Computed properties of ScCu5S (P4/mmm)

This crystal was built from ScPd5S (P4/mmm; itself a constructed crystal) by replacing Pd by Cu.

Method
PBEsol: plane-wave DFT, gave the structure
HSE06: hybrid DFT, relaxed for itself
SevenNet-l3i5: machine-learned potential, relaxed for itself
r2SCAN: meta-GGA DFT, relaxed for itself

Computing times, on virtual CPUs of a shared AMD EPYC server
Method | k-points | One run
PBEsol | 9×9×5 | 20 s on 1 CPU
r2SCAN | 9×9×5 | 35 s on 1 CPU
HSE06 | 7×7×4 | 35 s on 4 CPUs
SevenNet-l3i5 | n/a | under 1 s on 1 CPU
One run is the wall time to compute the 7-atom cell from scratch, at fixed geometry with those k-points, plus any analysis of its bands, orbitals and charges, which differs between methods.

PBEsol: This metal's phonons change too much with the k-mesh or smearing to give. The formation energy's elemental references include the S8 molecule. HSE06 tends to make a metal's bands too wide and its moments too large, so a GGA is often nearer to measurement. The density of states is a broadened average over interpolated bands, and can be 20% or more from the value at the Fermi level itself.

Properties
Formation energy (eV/atom): PBEsol gives −0.024, HSE06 gives −0.023, SevenNet-l3i5 gives −0.070, r2SCAN gives −0.033
Volume per atom (Å³): PBEsol gives 13.94, HSE06 gives 14.87, SevenNet-l3i5 gives 14.42, r2SCAN gives 14.31
Bulk modulus (GPa): PBEsol gives 113, SevenNet-l3i5 gives 95
Density of states at E_F (states/eV per atom): PBEsol gives 0.52, HSE06 gives 0.36, r2SCAN gives 0.49

It has no band gap in PBEsol, and the states at the Fermi level are mainly Sc d, Cu d and Cu s. It has none in HSE06 either.

Stability
At 0 K, PBEsol finds it unstable, with imaginary vibration at the zone centre (down to 67i cm⁻¹).

Structure
{"space_group": "P4/mmm (No. 123)", "abc_angstrom": [3.683, 3.683, 7.194], "angles": [90, 90, 90], "sites": [["S", "1d", 0.5, 0.5, 0.5], ["Sc", "1a", 0, 0, 0], ["Cu", "1c", 0.5, 0.5, 0], ["Cu", "4i", 0, 0.5, 0.2759]]}